Relaxed crystal structures

Cu2RuO6 (P63/mcm), relaxed in r2SCAN:
{"group": "P6_3/mcm", "cell": {"a": 4.786, "c": 9.001}, "sites": [["Cu", "4c", "1/3", "2/3", 0.25], ["Ru", "2b", 0, 0, 0], ["O", "12k", 0.3257, 0, 0.1169]]}

Cu2RuO6 (P42/mnm), relaxed in r2SCAN:
{"group": "P4_2/mnm", "cell": {"a": 4.444, "c": 8.953}, "sites": [["Ru", "2a", 0, 0, 0], ["Cu", "4e", 0, 0, 0.3345], ["O", "4f", 0.2944, 0.2944, 0], ["O", "8j", 0.3045, 0.3045, 0.3353]]}

Cu2RuO6 (P21/m), relaxed in r2SCAN:
{"group": "P2_1/m", "cell": {"a": 5.76, "b": 5.519, "c": 8.21, "beta": 103.49}, "sites": [["Cu", "2e", -0.0001, 0.25, -0.0038], ["Cu", "2b", 0.5, 0, 0], ["Ru", "2e", 0.7532, 0.25, 0.3711], ["O", "4f", 0.2111, 0.0015, 0.0631], ["O", "4f", 0.6659, 0.0035, 0.2364], ["O", "2e", 0.0547, 0.25, 0.4341], ["O", "2e", 0.6007, 0.25, 0.522]]}

Cu2RuO6 (P2/m), relaxed in r2SCAN:
{"group": "P2/m", "cell": {"a": 5.416, "b": 2.871, "c": 6.826, "beta": 89.68}, "sites": [["Cu", "1b", 0, 0.5, 0], ["Cu", "1d", 0.5, 0, 0], ["Ru", "1g", 0.5, 0, 0.5], ["O", "2m", 0.1824, 0, 0.0951], ["O", "2m", 0.6285, 0, 0.2457], ["O", "2n", 0.2846, 0.5, 0.4383]]}

Cu2RuO6 (P-1), relaxed in r2SCAN:
{"group": "P-1", "cell": {"a": 5.015, "b": 5.419, "c": 10.353, "alpha": 94.76, "beta": 99.37, "gamma": 81.29}, "sites": [["Cu", "1a", 0, 0, 0], ["Cu", "1c", 0, 0.5, 0], ["Cu", "2i", 0.5196, 0.2201, 0.1319], ["Ru", "2i", 0.0858, 0.3285, 0.3324], ["O", "2i", 0.2428, 0.2119, -0.0166], ["O", "2i", 0.7668, 0.283, 0.0234], ["O", "2i", 0.2673, 0.1109, 0.2312], ["O", "2i", 0.745, 0.2745, 0.294], ["O", "2i", 0.2285, 0.2923, 0.49], ["O", "2i", 0.1066, 0.6112, 0.2768]]}

Cu2RuO6 (P1), relaxed in r2SCAN:
{"group": "P1", "cell": {"a": 4.589, "b": 5.215, "c": 26.33, "alpha": 85.53, "beta": 88.53, "gamma": 89.71}, "sites": [["Cu", "1a", 0, 0, 0], ["Cu", "1a", 0.0078, 0.5077, 0.9325], ["Cu", "1a", 0.0174, 0.9909, 0.8657], ["Cu", "1a", 0.4463, 0.0778, 0.3225], ["Cu", "1a", 0.4767, 0.5066, 0.1344], ["Cu", "1a", 0.486, 0.9941, 0.0677], ["Cu", "1a", 0.4975, 0.4999, 0.9999], ["Cu", "1a", 0.5078, 0.0077, 0.9326], ["Cu", "1a", 0.5173, 0.4913, 0.866], ["Cu", "1a", 0.5458, 0.9192, 0.6776], ["Cu", "1a", 0.9773, 0.0078, 0.134], ["Cu", "1a", 0.9908, 0.4946, 0.0669], ["Ru", "1a", 0.0254, 0.7015, 0.7716], ["Ru", "1a", 0.0387, 0.4335, 0.6647], ["Ru", "1a", 0.4624, 0.7951, 0.2295], ["Ru", "1a", 0.5302, 0.2046, 0.7712], ["Ru", "1a", 0.9563, 0.5621, 0.3354], ["Ru", "1a", 0.9639, 0.2974, 0.2286], ["O", "1a", 0.0724, 0.3531, 0.4865], ["O", "1a", 0.1154, 0.8622, 0.3444], ["O", "1a", 0.1396, 0.5846, 0.2582], ["O", "1a", 0.1477, 0.3094, 0.1608], ["O", "1a", 0.2004, 0.7183, 0.7022], ["O", "1a", 0.2154, 0.9909, 0.7935], ["O", "1a", 0.2276, 0.2462, 0.0332], ["O", "1a", 0.2348, 0.2559, 0.9012], ["O", "1a", 0.246, 0.5079, 0.6123], ["O", "1a", 0.2588, 0.7465, 0.0334], ["O", "1a", 0.2683, 0.0883, 0.2512], ["O", "1a", 0.2683, 0.3682, 0.3497], ["O", "1a", 0.2865, 0.8053, 0.1611], ["O", "1a", 0.2877, 0.7551, 0.9014], ["O", "1a", 0.3349, 0.493, 0.794], ["O", "1a", 0.3573, 0.2262, 0.7012], ["O", "1a", 0.3837, 0.8545, 0.4508], ["O", "1a", 0.4029, 0.0207, 0.5821], ["O", "1a", 0.568, 0.9679, 0.4245], ["O", "1a", 0.5897, 0.9807, 0.5506], ["O", "1a", 0.6354, 0.7738, 0.2984], ["O", "1a", 0.6604, 0.5084, 0.2057], ["O", "1a", 0.7024, 0.1887, 0.8381], ["O", "1a", 0.7101, 0.2472, 0.0987], ["O", "1a", 0.7125, 0.9055, 0.7486], ["O", "1a", 0.7242, 0.6259, 0.651], ["O", "1a", 0.7422, 0.2548, 0.9663], ["O", "1a", 0.7435, 0.4869, 0.3871], ["O", "1a", 0.7634, 0.747, 0.0984], ["O", "1a", 0.769, 0.0106, 0.2049], ["O", "1a", 0.7701, 0.7543, 0.9667], ["O", "1a", 0.7873, 0.2807, 0.2974], ["O", "1a", 0.8441, 0.6833, 0.8396], ["O", "1a", 0.8541, 0.409, 0.7422], ["O", "1a", 0.8776, 0.1344, 0.6553], ["O", "1a", 0.9135, 0.4938, 0.5088]]}

Cu2RuO6 (P-1), relaxed in r2SCAN:
{"group": "P-1", "cell": {"a": 5.254, "b": 4.531, "c": 34.459, "alpha": 91.07, "beta": 90.19, "gamma": 89.49}, "sites": [["Cu", "2i", -0.0056, 0.2547, 0.0259], ["Cu", "2i", 0.4943, 0.753, 0.0258], ["Cu", "2i", -0.0234, 0.7558, 0.0782], ["Cu", "2i", 0.478, 0.2632, 0.0773], ["Cu", "2i", -0.0519, 0.267, 0.1279], ["Cu", "2i", 0.436, 0.7633, 0.1296], ["Ru", "2i", 0.6157, 0.2574, 0.1983], ["Cu", "2i", 0.0976, 0.7554, 0.2019], ["Ru", "2i", 0.2729, 0.2674, 0.2739], ["Ru", "2i", 0.7716, 0.7677, 0.2754], ["Cu", "2i", -0.0405, 0.2772, 0.3464], ["Ru", "2i", 0.4631, 0.7707, 0.3554], ["O", "2i", 0.7502, -0.0092, 0.0004], ["O", "2i", 0.2375, 0.5207, 0.0511], ["O", "2i", 0.7363, 0.4939, 0.0518], ["O", "2i", 0.2143, 0.0425, 0.1009], ["O", "2i", 0.7142, -0.0048, 0.1027], ["O", "2i", 0.139, 0.5713, 0.1481], ["O", "2i", 0.6526, 0.4602, 0.1498], ["O", "2i", 0.4035, 0.9935, 0.1802], ["O", "2i", 0.9079, 0.0667, 0.1819], ["O", "2i", 0.772, 0.5672, 0.2244], ["O", "2i", 0.293, 0.451, 0.2236], ["O", "2i", 0.0743, 0.948, 0.2536], ["O", "2i", 0.5798, 0.0816, 0.2518], ["O", "2i", 0.4758, 0.5882, 0.2972], ["O", "2i", -0.0216, 0.4597, 0.2907], ["O", "2i", 0.7576, 0.9529, 0.326], ["O", "2i", 0.2654, 0.0847, 0.3257], ["O", "2i", 0.1649, 0.6013, 0.363], ["O", "2i", 0.6597, 0.4639, 0.3675], ["O", "2i", 0.5101, -0.0058, 0.3941], ["O", "2i", 0.6208, 0.747, 0.4763], ["O", "2i", 0.3916, 0.7472, 0.4749], ["O", "2i", 0.0109, 0.0872, 0.4198], ["O", "2i", 0.9954, 0.2609, 0.4466]]}

Cu2RuO6 (Pbcn), relaxed in r2SCAN:
{"group": "Pbcn", "cell": {"a": 4.355, "b": 16.364, "c": 4.923}, "sites": [["Cu", "4c", 0, 0.0504, 0.25], ["Ru", "4c", 0, 0.3825, 0.25], ["Cu", "4c", 0, 0.7187, 0.25], ["O", "8d", 0.2643, 0.13, 0.4278], ["O", "8d", 0.2567, 0.4607, 0.4037], ["O", "8d", 0.2622, 0.7976, 0.4215]]}

Cu2RuO6 (P321), relaxed in r2SCAN:
{"group": "P321", "cell": {"a": 8.361, "c": 4.368}, "sites": [["Ru", "1a", 0, 0, 0], ["Ru", "2d", "1/3", "2/3", 0.5039], ["Cu", "3e", 0.3588, 0, 0], ["Cu", "3f", 0.694, 0, 0.5], ["O", "6g", 0.1256, 0.9093, 0.7599], ["O", "6g", 0.4179, 0.5349, 0.7458], ["O", "6g", 0.2255, 0.7752, 0.2618]]}

Cu2RuO6 (P-1), relaxed in r2SCAN:
{"group": "P-1", "cell": {"a": 4.695, "b": 5.938, "c": 7.59, "alpha": 74.39, "beta": 83.95, "gamma": 80.04}, "sites": [["Cu", "1a", 0, 0, 0], ["Cu", "1c", 0, 0.5, 0], ["Cu", "2i", 0.0254, 0.3255, 0.6669], ["Ru", "2i", 0.4706, 0.1913, 0.3113], ["O", "2i", 0.1549, 0.6973, 0.1047], ["O", "2i", 0.2158, 0.399, 0.4357], ["O", "2i", 0.2499, 0.0534, 0.7936], ["O", "2i", 0.2717, 0.6242, 0.7456], ["O", "2i", 0.28, 0.2474, 0.1058], ["O", "2i", 0.3107, 0.9356, 0.4445]]}
